Relaxed surfaces of MgY3Zn4 (P4/mmm)

Miller indices refer to the conventional cell with roughly a = 3.5 Å, c = 13.6 Å. A slab's termination, or an adsorbate's site, needn't be the most stable one. Unless it was free, the lattice is the bulk crystal's, which may come from another functional.

A (110) slab (3 Mg, 9 Y and 12 Zn atoms), relaxed in RPBE:
24
Lattice="5.0261 0 0 0 14.2515 0 0 0 20.3261" pbc="T T F"
Y 2.513 3.446 7.637
Y 2.513 7.126 7.642
Y 2.513 10.805 7.637
Mg 2.513 0 7.72
Zn 0 1.559 7.657
Zn 0 5.289 7.714
Zn 0 8.962 7.714
Zn 0 12.692 7.657
Mg 0 0 10.163
Zn 2.513 1.63 10.163
Y 0 3.42 10.163
Zn 2.513 5.309 10.163
Y 0 7.126 10.163
Zn 2.513 8.943 10.163
Y 0 10.832 10.163
Zn 2.513 12.621 10.163
Mg 2.513 0 12.607
Zn 0 5.289 12.612
Zn 0 8.962 12.612
Zn 0 1.559 12.669
Y 2.513 3.446 12.689
Y 2.513 7.126 12.684
Y 2.513 10.805 12.689
Zn 0 12.692 12.669

A (110) slab with H added as an adsorbate (1 H, 3 Mg, 9 Y and 12 Zn atoms), relaxed in RPBE with the first 16 atoms held:
25
Lattice="5.0261 0 0 0 14.2515 0 0 0 20.3261" pbc="T T F"
Zn 0 1.559 6.407
Y 2.513 3.446 6.387
Y 2.513 7.126 6.392
Y 2.513 10.805 6.387
Zn 0 12.692 6.407
Mg 2.513 0 6.47
Zn 0 5.289 6.464
Zn 0 8.962 6.464
Mg 0 0 8.913
Zn 2.513 1.63 8.913
Y 0 3.42 8.913
Zn 2.513 5.309 8.913
Y 0 7.126 8.913
Zn 2.513 8.943 8.913
Y 0 10.832 8.913
Zn 2.513 12.621 8.913
Zn 0.006 8.96 11.227
Zn 0.004 5.302 11.349
Zn 0.004 1.563 11.416
Y 2.517 3.447 11.43
Zn 0.002 12.668 11.412
Mg 2.518 14.23 11.359
Y 2.515 7.158 11.483
Y 2.515 10.752 11.496
H 2.469 8.963 12.675

A (110) slab with H added as an adsorbate (1 H, 3 Mg, 9 Y and 12 Zn atoms), relaxed in RPBE with the first 16 atoms held:
25
Lattice="5.0261 0 0 0 14.2515 0 0 0 20.3261" pbc="T T F"
Zn 0 1.559 6.407
Y 2.513 3.446 6.387
Y 2.513 7.126 6.392
Y 2.513 10.805 6.387
Zn 0 12.692 6.407
Mg 2.513 0 6.47
Zn 0 5.289 6.464
Zn 0 8.962 6.464
Mg 0 0 8.913
Zn 2.513 1.63 8.913
Y 0 3.42 8.913
Zn 2.513 5.309 8.913
Y 0 7.126 8.913
Zn 2.513 8.943 8.913
Y 0 10.832 8.913
Zn 2.513 12.621 8.913
Mg 2.617 0.009 11.364
Zn 0.097 1.59 11.4
Zn 0.021 5.276 11.354
Y 2.527 7.121 11.437
Zn 0.015 8.964 11.35
Y 2.527 10.817 11.425
Zn 0.028 12.671 11.407
Y 2.534 3.398 11.463
H 1.671 1.553 12.369

A (110) slab with OH added as an adsorbate (1 H, 3 Mg, 1 O, 9 Y and 12 Zn atoms), relaxed in RPBE with the first 16 atoms held:
26
Lattice="5.0261 0 0 0 14.2515 0 0 0 20.3261" pbc="T T F"
Zn 0 1.559 6.407
Y 2.513 3.446 6.387
Y 2.513 7.126 6.392
Y 2.513 10.805 6.387
Zn 0 12.692 6.407
Mg 2.513 0 6.47
Zn 0 5.289 6.464
Zn 0 8.962 6.464
Mg 0 0 8.913
Zn 2.513 1.63 8.913
Y 0 3.42 8.913
Zn 2.513 5.309 8.913
Y 0 7.126 8.913
Zn 2.513 8.943 8.913
Y 0 10.832 8.913
Zn 2.513 12.621 8.913
Zn 0 8.964 11.095
Zn 0.009 1.564 11.42
Y 2.518 3.453 11.432
Zn 0.009 5.3 11.363
Zn 0.012 12.685 11.407
Mg 2.523 14.233 11.366
Y 2.513 7.183 11.56
Y 2.515 10.744 11.564
O 2.442 8.979 12.99
H 1.87 8.967 13.775
